Relaxed point defects in Bi4GeTe7 (P-3m1)

Each is one defect in a periodic cell, named by the atoms that it adds and removes. Nearby atoms may have rearranged, and its site needn't be the most stable one. Unless it was free, the lattice is the bulk crystal's, which may come from another functional.

Sb in place of one Te atom (Bi64Ge16SbTe111, charge -1), relaxed in r2SCAN+rVV10:
192
Lattice="17.4372 0 0 8.7186 15.1011 0 0 0 24.4363" pbc="T T T"
Te 2.176 1.257 1.632
Te 6.536 1.257 1.632
Te 10.896 1.257 1.633
Te 15.255 1.258 1.632
Te 4.353 5.031 1.631
Te 8.715 5.03 1.632
Te 13.078 5.032 1.63
Te 17.433 5.032 1.631
Te 6.532 8.808 1.632
Te 10.897 8.809 1.632
Te 15.256 8.808 1.633
Te 19.612 8.808 1.633
Te 8.715 12.586 1.631
Te 13.076 12.584 1.632
Te 17.435 12.584 1.633
Te 21.793 12.584 1.633
Bi 4.361 2.515 3.716
Bi 8.719 2.512 3.719
Bi 13.077 2.515 3.717
Bi 17.438 2.516 3.717
Bi 6.538 6.289 3.715
Bi 10.9 6.288 3.714
Bi 15.258 6.292 3.717
Bi 19.617 6.291 3.718
Bi 8.719 10.067 3.714
Bi 13.082 10.068 3.718
Bi 17.438 10.069 3.721
Bi 21.793 10.067 3.72
Bi 10.9 13.841 3.717
Bi 15.26 13.84 3.72
Bi 19.615 13.84 3.721
Bi 23.975 13.841 3.717
Te 2.175 3.767 5.448
Te 6.533 3.767 5.45
Te 10.894 3.767 5.448
Te 15.252 3.768 5.448
Te 4.354 7.541 5.449
Te 8.714 7.543 5.444
Te 13.073 7.542 5.447
Te 6.534 11.318 5.448
Te 10.892 11.318 5.448
Te 8.714 15.093 5.448
Te 13.072 15.094 5.45
Te 21.791 15.094 5.45
Te 17.431 7.542 5.45
Te 15.252 11.318 5.454
Te 19.612 11.318 5.455
Te 17.432 15.093 5.454
Te 2.181 1.268 8.442
Te 6.539 1.27 8.436
Te 10.911 1.272 8.436
Te 15.267 1.267 8.442
Te 4.355 5.036 8.445
Te 8.723 5.041 8.427
Te 13.091 5.037 8.444
Te 17.444 5.037 8.441
Te 6.544 8.816 8.428
Te 10.903 8.814 8.43
Te 15.262 8.808 8.435
Te 19.623 8.81 8.436
Te 8.724 12.6 8.445
Te 13.075 12.593 8.434
Te 17.442 12.592 8.432
Te 21.811 12.596 8.436
Bi 4.354 2.514 10.191
Bi 8.722 2.513 10.151
Bi 13.091 2.514 10.191
Bi 17.44 2.52 10.184
Bi 6.539 6.294 10.16
Bi 10.905 6.293 10.161
Bi 15.273 6.292 10.19
Bi 19.61 6.293 10.192
Bi 8.722 10.074 10.161
Bi 13.09 10.075 10.152
Bi 17.441 10.062 10.18
Bi 21.793 10.076 10.151
Bi 10.905 13.857 10.192
Bi 15.251 13.852 10.18
Bi 19.632 13.854 10.181
Bi 23.978 13.858 10.192
Te 8.719 0.001 12.217
Te 17.438 0.006 12.226
Te 6.539 3.779 12.219
Te 10.899 3.779 12.22
Te 15.261 3.775 12.225
Te 19.614 3.775 12.224
Te 13.076 7.548 12.219
Te 4.362 7.55 12.219
Te 8.72 7.55 12.212
Te 17.437 7.565 12.201
Te 6.543 11.326 12.219
Te 10.896 11.325 12.219
Te 15.257 11.326 12.217
Te 19.618 11.326 12.217
Te 13.089 15.096 12.201
Te 21.788 15.097 12.202
Bi 6.518 1.255 14.259
Bi 10.913 1.254 14.258
Bi 4.348 5.028 14.261
Bi 8.715 5.031 14.266
Bi 13.082 5.026 14.263
Bi 6.536 8.807 14.266
Bi 10.894 8.805 14.266
Bi 15.263 8.79 14.259
Bi 19.604 8.792 14.258
Bi 8.716 12.59 14.263
Bi 13.065 12.598 14.258
Bi 17.434 12.581 14.262
Bi 21.802 12.598 14.257
Bi 2.084 1.309 14.408
Bi 15.346 1.309 14.406
Bi 17.433 4.928 14.407
Te 4.364 2.524 16.021
Te 8.713 2.504 15.988
Te 13.063 2.522 16.021
Te 6.531 6.286 15.998
Te 10.894 6.284 15.999
Te 15.238 6.286 16.024
Te 19.627 6.29 16.022
Te 8.713 10.064 16
Te 13.076 10.064 15.989
Te 17.433 10.057 15.998
Te 21.785 10.065 15.988
Te 10.887 13.823 16.024
Te 15.25 13.838 15.998
Te 19.614 13.837 15.998
Te 23.977 13.821 16.021
Sb 17.429 2.511 16.205
Te 0.006 0.007 18.963
Te 4.365 0.008 18.973
Te 8.723 0.01 18.973
Te 13.08 0.009 18.973
Te 2.19 3.789 18.965
Te 6.547 3.787 18.975
Te 10.899 3.787 18.975
Te 15.26 3.789 18.964
Te 4.367 7.562 18.975
Te 8.723 7.561 18.974
Te 13.079 7.563 18.974
Te 17.441 7.561 18.973
Te 6.543 11.332 18.973
Te 10.903 11.331 18.973
Te 15.262 11.336 18.972
Te 19.621 11.335 18.972
Bi 2.179 1.264 20.701
Bi 6.539 1.264 20.708
Bi 10.897 1.265 20.708
Bi 15.258 1.264 20.7
Bi 4.361 5.04 20.707
Bi 8.717 5.04 20.71
Bi 13.076 5.04 20.706
Bi 17.437 5.038 20.702
Bi 6.54 8.813 20.709
Bi 10.897 8.814 20.709
Bi 15.255 8.814 20.707
Bi 19.618 8.814 20.707
Bi 8.719 12.588 20.704
Bi 13.076 12.587 20.707
Bi 17.437 12.589 20.707
Bi 21.797 12.587 20.707
Te 4.359 2.518 22.785
Te 8.721 2.518 22.789
Te 13.083 2.519 22.785
Te 17.44 2.52 22.784
Te 6.541 6.295 22.791
Te 10.901 6.294 22.791
Te 15.262 6.294 22.786
Te 19.617 6.293 22.786
Te 8.721 10.073 22.79
Te 13.083 10.073 22.788
Te 17.441 10.071 22.788
Te 21.797 10.072 22.788
Te 10.901 13.849 22.786
Te 15.261 13.846 22.788
Te 19.62 13.846 22.788
Te 23.979 13.849 22.785
Ge 0 0.002 24.429
Ge 4.36 0.002 24.43
Ge 8.719 0.001 24.43
Ge 13.078 0.001 24.43
Ge 2.178 3.775 24.43
Ge 6.538 3.776 24.431
Ge 10.899 3.776 24.431
Ge 15.259 3.775 24.429
Ge 4.358 7.552 24.431
Ge 8.719 7.554 24.43
Ge 13.078 7.552 24.43
Ge 17.437 7.552 24.43
Ge 6.539 11.328 24.431
Ge 10.898 11.328 24.43
Ge 15.259 11.327 24.43
Ge 19.617 11.327 24.431

Sb in place of one Te atom (Bi64Ge16SbTe111, atomic moments summing to 0.6 μB), relaxed in r2SCAN+rVV10:
192
Lattice="17.4372 0 0 8.7186 15.1011 0 0 0 24.4363" pbc="T T T"
Te 2.17 1.256 1.624
Te 6.529 1.256 1.624
Te 10.89 1.257 1.624
Te 15.249 1.255 1.625
Te 4.35 5.03 1.623
Te 8.71 5.031 1.62
Te 13.071 5.03 1.623
Te 17.429 5.03 1.624
Te 6.53 8.806 1.621
Te 10.888 8.806 1.621
Te 15.25 8.805 1.624
Te 19.608 8.805 1.624
Te 8.71 12.584 1.624
Te 13.068 12.583 1.624
Te 17.428 12.581 1.624
Te 21.788 12.582 1.625
Bi 4.352 2.512 3.711
Bi 8.713 2.511 3.713
Bi 13.074 2.513 3.712
Bi 17.432 2.513 3.712
Bi 6.531 6.287 3.709
Bi 10.893 6.286 3.707
Bi 15.253 6.287 3.71
Bi 19.611 6.287 3.71
Bi 8.711 10.065 3.707
Bi 13.075 10.066 3.712
Bi 17.433 10.067 3.718
Bi 21.789 10.066 3.714
Bi 10.892 13.84 3.711
Bi 15.256 13.84 3.717
Bi 19.612 13.841 3.718
Bi 23.972 13.84 3.712
Te 6.528 3.767 5.444
Te 10.889 3.767 5.443
Te 15.249 3.766 5.446
Te 19.607 3.766 5.445
Te 8.707 7.541 5.437
Te 13.066 7.54 5.44
Te 17.428 7.541 5.444
Te 21.786 7.54 5.443
Te 10.885 11.316 5.439
Te 15.247 11.316 5.447
Te 19.61 11.318 5.45
Te 23.967 11.317 5.443
Te 13.068 15.092 5.445
Te 17.429 15.095 5.45
Te 21.789 15.093 5.447
Te 26.147 15.093 5.445
Te 6.531 1.279 8.447
Te 10.916 1.279 8.448
Te 8.723 5.047 8.438
Te 6.547 8.819 8.439
Te 10.905 8.819 8.44
Te 19.623 8.807 8.448
Te 17.446 12.598 8.446
Te 21.815 12.602 8.449
Te 2.18 1.274 8.457
Te 15.268 1.273 8.454
Te 4.354 5.039 8.454
Te 13.093 5.041 8.453
Te 17.445 5.038 8.455
Te 15.265 8.807 8.451
Te 8.726 12.605 8.455
Te 13.075 12.602 8.451
Bi 4.348 2.524 10.204
Bi 8.722 2.518 10.156
Bi 13.096 2.524 10.203
Bi 17.44 2.524 10.195
Bi 6.538 6.298 10.17
Bi 10.907 6.297 10.169
Bi 15.271 6.288 10.203
Bi 19.612 6.29 10.203
Bi 8.723 10.079 10.17
Bi 13.091 10.078 10.157
Bi 17.443 10.063 10.182
Bi 21.794 10.078 10.156
Bi 10.898 13.865 10.204
Bi 15.252 13.861 10.182
Bi 19.637 13.862 10.185
Bi 23.986 13.864 10.203
Te 4.364 0.002 12.218
Te 8.719 0.01 12.228
Te 13.076 0.004 12.218
Te 17.437 0.013 12.241
Te 6.539 3.784 12.229
Te 10.897 3.783 12.228
Te 15.265 3.777 12.241
Te 19.611 3.779 12.239
Te 4.363 7.552 12.229
Te 8.719 7.554 12.223
Te 13.076 7.552 12.228
Te 17.437 7.559 12.217
Te 6.542 11.327 12.228
Te 10.896 11.329 12.229
Te 15.254 11.329 12.228
Te 19.622 11.329 12.227
Bi 6.531 1.259 14.271
Bi 10.902 1.259 14.27
Bi 4.354 5.034 14.265
Bi 8.717 5.039 14.277
Bi 13.08 5.034 14.264
Bi 6.539 8.809 14.276
Bi 10.896 8.81 14.275
Bi 15.263 8.805 14.266
Bi 19.609 8.806 14.267
Bi 8.717 12.591 14.262
Bi 13.076 12.595 14.267
Bi 17.435 12.585 14.274
Bi 21.796 12.593 14.268
Bi 2.117 1.301 14.426
Bi 15.32 1.3 14.43
Bi 17.437 4.963 14.426
Te 4.373 2.527 16.035
Te 8.715 2.512 16.006
Te 13.058 2.525 16.032
Te 6.533 6.289 16.012
Te 10.897 6.289 16.009
Te 15.237 6.299 16.029
Te 19.631 6.301 16.032
Te 8.715 10.07 16.005
Te 13.08 10.068 15.999
Te 17.434 10.064 16.01
Te 21.788 10.067 16.001
Te 10.893 13.824 16.027
Te 15.253 13.841 16.01
Te 19.615 13.84 16.008
Te 23.973 13.824 16.029
Sb 17.438 2.519 16.195
Te 17.436 0.012 18.944
Te 15.264 3.779 18.937
Te 19.605 3.776 18.934
Te 4.361 0.004 18.967
Te 8.719 0.005 18.966
Te 13.076 0.006 18.966
Te 6.538 3.781 18.955
Te 10.895 3.781 18.957
Te 8.716 7.557 18.954
Te 13.078 7.558 18.963
Te 17.436 7.561 18.964
Te 21.794 7.561 18.953
Te 10.899 11.331 18.963
Te 15.257 11.333 18.966
Te 19.617 11.333 18.965
Te 23.973 11.334 18.959
Bi 2.171 1.261 20.691
Bi 6.534 1.259 20.701
Bi 10.892 1.26 20.702
Bi 15.254 1.262 20.691
Bi 4.355 5.037 20.681
Bi 8.712 5.035 20.69
Bi 13.067 5.035 20.688
Bi 17.43 5.035 20.69
Bi 6.532 8.811 20.689
Bi 10.889 8.809 20.694
Bi 15.251 8.812 20.702
Bi 19.611 8.812 20.7
Bi 8.712 12.581 20.69
Bi 13.072 12.585 20.702
Bi 17.433 12.586 20.701
Bi 21.791 12.586 20.702
Te 4.354 2.519 22.775
Te 8.716 2.52 22.778
Te 13.079 2.517 22.775
Te 17.434 2.518 22.775
Te 6.531 6.29 22.77
Te 10.899 6.29 22.773
Te 15.256 6.289 22.775
Te 19.615 6.289 22.774
Te 8.714 10.073 22.773
Te 13.071 10.066 22.779
Te 17.435 10.066 22.779
Te 21.797 10.067 22.778
Te 10.893 13.847 22.776
Te 15.254 13.845 22.778
Te 19.615 13.844 22.779
Te 23.975 13.846 22.776
Ge 4.353 0.001 24.422
Ge 8.714 0 24.425
Ge 13.074 0 24.422
Ge 17.432 0.002 24.421
Ge 6.532 3.772 24.425
Ge 10.894 3.772 24.424
Ge 15.254 3.773 24.421
Ge 19.611 3.773 24.421
Ge 8.711 7.549 24.428
Ge 17.433 7.547 24.422
Ge 21.788 7.549 24.425
Ge 13.076 7.55 24.425
Ge 10.895 11.328 24.424
Ge 15.252 11.325 24.425
Ge 19.612 11.324 24.424
Ge 23.969 11.327 24.425

One Ge vacancy (Bi28Ge6Te49), relaxed in r2SCAN+rVV10:
83
Lattice="8.7186 7.5505 0 10.8982 -3.7753 0 -4.3593 0 -24.4363" pbc="T T T"
Ge 8.66 -0.042 -24.43
Ge 10.97 3.746 -24.429
Ge 6.524 3.858 -24.425
Te 4.353 -2.509 -22.822
Te 6.552 1.233 -22.798
Te -2.162 1.27 -22.82
Te 2.177 1.259 -22.802
Te 10.918 1.284 -22.802
Te 4.36 5.025 -22.822
Te 8.689 5.038 -22.801
Bi 2.279 -1.273 -20.816
Bi -0.061 2.446 -20.813
Bi 4.328 2.613 -20.817
Bi 6.519 -1.235 -20.691
Bi 8.718 2.519 -20.74
Bi 13.068 2.494 -20.687
Bi 6.567 6.301 -20.693
Te 0.011 0.006 -19.014
Te 4.354 0.009 -19.014
Te 8.716 0 -19.007
Te 2.185 3.767 -19.012
Te 6.541 3.781 -19.01
Te 10.903 3.777 -19.006
Te 15.261 3.775 -18.977
Te 8.715 -2.516 -16.017
Te 2.178 1.258 -16.013
Te 6.535 1.259 -16.015
Te 10.898 1.259 -16.017
Te 4.358 5.037 -16.016
Te 8.716 5.036 -16.016
Te 13.076 5.033 -16.017
Bi 2.18 -1.262 -14.286
Bi 6.537 -1.261 -14.286
Bi 10.895 -1.257 -14.287
Bi 4.359 2.52 -14.285
Bi 8.719 2.517 -14.285
Bi 13.079 2.519 -14.283
Bi 6.534 6.294 -14.285
Te 0 0 -12.22
Te 4.358 0.003 -12.218
Te 8.715 0.001 -12.217
Te 2.179 3.775 -12.218
Te 6.54 3.775 -12.218
Te 10.897 3.773 -12.217
Te 15.256 3.775 -12.216
Bi 8.721 -2.518 -10.152
Bi 2.176 1.256 -10.153
Bi 6.536 1.258 -10.151
Bi 10.896 1.255 -10.151
Bi 8.717 5.037 -10.15
Bi 13.075 5.037 -10.15
Bi 4.36 5.033 -10.15
Te 2.179 -1.258 -8.419
Te 6.539 -1.261 -8.419
Te 10.897 -1.262 -8.419
Te 4.357 2.517 -8.419
Te 8.72 2.516 -8.421
Te 13.078 2.517 -8.423
Te 6.54 6.291 -8.418
Te -0.005 0.001 -5.464
Te 4.353 -0.001 -5.435
Te 8.714 -0.004 -5.432
Te 13.071 0.009 -5.429
Te 6.54 3.777 -5.434
Te 10.903 3.768 -5.428
Te 15.244 3.77 -5.426
Bi 2.187 1.285 -3.754
Bi 8.737 5.013 -3.75
Bi 8.689 -2.522 -3.748
Bi 6.537 1.258 -3.701
Bi 10.929 1.165 -3.624
Bi 15.317 1.33 -3.627
Bi 12.978 5.05 -3.626
Te 6.568 -1.262 -1.64
Te 10.896 -1.248 -1.618
Te 4.338 2.492 -1.638
Te 8.704 2.543 -1.642
Te 13.079 2.516 -1.638
Te 17.419 2.505 -1.62
Te 10.904 6.285 -1.618
Ge 8.73 -0.076 -0.017
Ge 4.287 0.033 -0.009
Ge 6.597 3.821 -0.013
